Relaxed crystal structures

Ti2O3(SO4) (I4/mcm), relaxed in r2SCAN+rVV10:
{"group": "I4/mcm", "cell": {"a": 6.34, "c": 11.425}, "sites": [["Ti", "8h", 0.1705, 0.6705, 0], ["S", "4b", 0, 0.5, 0.25], ["O", "4c", 0, 0, 0], ["O", "8h", 0.3714, 0.8714, 0], ["O", "16l", 0.1356, 0.6356, 0.1761]]}

Ti2O3(SO4) (Ibam), relaxed in r2SCAN+rVV10:
{"group": "Ibam", "cell": {"a": 7.178, "b": 5.805, "c": 11.318}, "sites": [["Ti", "8j", 0.1215, 0.2267, 0], ["S", "4a", 0, 0, 0.25], ["O", "4d", 0.5, 0, 0], ["O", "8j", 0.1544, 0.8816, 0], ["O", "16k", 0.1174, 0.1528, 0.1763]]}

Ti2O3(SO4) (Cccm), relaxed in r2SCAN+rVV10:
{"group": "Cccm", "cell": {"a": 11.957, "b": 3.796, "c": 11.403}, "sites": [["Ti", "8l", 0.0993, 0.2535, 0], ["S", "4a", 0, 0, 0.25], ["O", "4e", 0.25, 0.25, 0], ["O", "8l", 0.9261, 0.2576, 0], ["O", "16m", 0.0744, 0.2176, 0.176]]}

Ti2O3(SO4) (C2/c), relaxed in r2SCAN+rVV10:
{"group": "C2/c", "cell": {"a": 8.869, "b": 3.854, "c": 12.912, "beta": 100.17}, "sites": [["Ti", "8f", 0.1912, 0.0005, 0.0706], ["S", "4e", 0, 0.7275, 0.25], ["O", "4a", 0, 0, 0], ["O", "8f", 0.2804, -0.0006, 0.9435], ["O", "8f", 0.1124, 0.9464, 0.2071], ["O", "8f", 0.4138, 0.0145, 0.1655]]}

Ti2O3(SO4) (P2/c), relaxed in r2SCAN+rVV10:
{"group": "P2/c", "cell": {"a": 6.453, "b": 3.862, "c": 8.861, "beta": 100.17}, "sites": [["Ti", "4g", 0.1416, 0.7597, 0.9412], ["S", "2f", 0.5, 0.5203, 0.25], ["O", "2e", 0, 0.2568, 0.25], ["O", "4g", 0.8867, 0.7556, 0.0305], ["O", "4g", 0.4132, 0.6992, 0.8616], ["O", "4g", 0.3316, 0.7338, 0.1634]]}

Ti2O3(SO4) (C2/m), relaxed in r2SCAN+rVV10:
{"group": "C2/m", "cell": {"a": 7.799, "b": 15.853, "c": 3.863, "beta": 89.35}, "sites": [["Ti", "8j", 0.1456, 0.1116, 0.2553], ["S", "4g", 0, 0.2984, 0], ["O", "4i", 0.185, 0, 0.2428], ["O", "8j", 0.8958, 0.1153, 0.2559], ["O", "8j", 0.3889, 0.144, 0.2097], ["O", "8j", 0.1093, 0.2473, 0.2218]]}

Ti2O3(SO4) (C2/m), relaxed in r2SCAN+rVV10:
{"group": "C2/m", "cell": {"a": 8.359, "b": 6.027, "c": 9.18, "beta": 107.1}, "sites": [["Ti", "4i", 0.7038, 0, 0.9555], ["Ti", "4i", 1.0039, 0, 0.2419], ["S", "4i", 0.6476, 0, 0.3135], ["O", "8j", 0.8726, 0.1932, 0.0955], ["O", "4i", 0.1998, 0, 0.197], ["O", "8j", 0.0832, 0.2996, 0.3686], ["O", "4i", 0.5857, 0, 0.1417], ["O", "4i", 0.832, 0, 0.3632]]}

Ti2O3(SO4) (C2/m), relaxed in r2SCAN+rVV10:
{"group": "C2/m", "cell": {"a": 13.868, "b": 8.193, "c": 5.165, "beta": 115.02}, "sites": [["Ti", "4g", 0, 0.1773, 0], ["Ti", "4i", 0.186, 0, 0.3674], ["S", "4i", 0.3652, 0, 0.0792], ["O", "4i", 0.3062, 0, 0.2582], ["O", "4i", 0.2898, 0, 0.7768], ["O", "8j", 0.432, 0.1465, 0.1477], ["O", "4i", 0.082, 0, -0.05], ["O", "8j", 0.1138, 0.1766, 0.3728]]}

Ti2O3(SO4) (C2), relaxed in r2SCAN+rVV10:
{"group": "C2", "cell": {"a": 8.874, "b": 3.858, "c": 12.915, "beta": 99.56}, "sites": [["Ti", "2a", 0, 0.02, 0], ["Ti", "4c", 0.386, 0.0155, 0.1481], ["Ti", "2b", 0, 0.0547, 0.5], ["S", "4c", 0.204, 0.745, 0.3265], ["O", "2a", 0, 0.5184, 0], ["O", "2b", 0, 0.4894, 0.5], ["O", "4c", 0.9259, 0.019, 0.1319], ["O", "4c", 0.2081, 0.0199, 0.0762], ["O", "4c", 0.3193, 0.9615, 0.2833], ["O", "4c", 0.6175, 0.039, 0.2426], ["O", "4c", 0.101, 0.9741, 0.3734], ["O", "4c", 0.2916, 0.5228, 0.4082]]}

Ti2O3(SO4) (Cccm), relaxed in r2SCAN:
{"group": "Cccm", "cell": {"a": 11.973, "b": 3.807, "c": 11.431}, "sites": [["Ti", "8l", 0.0992, 0.2547, 0], ["S", "4a", 0, 0, 0.25], ["O", "4e", 0.25, 0.25, 0], ["O", "8l", 0.9261, 0.2583, 0], ["O", "16m", 0.0742, 0.2165, 0.176]]}

Ti2O3(SO4) (C2), relaxed in r2SCAN+rVV10:
{"group": "C2", "cell": {"a": 8.867, "b": 3.858, "c": 6.449, "beta": 100.08}, "sites": [["Ti", "4c", 0.1912, 0.015, 0.1412], ["S", "2b", 0, 0.737, 0.5], ["O", "2a", 0, 0.0174, 0], ["O", "4c", 0.2804, 1.0103, 0.8868], ["O", "4c", 0.1125, 0.9558, 0.414], ["O", "4c", 0.4139, 0.0243, 0.3309]]}
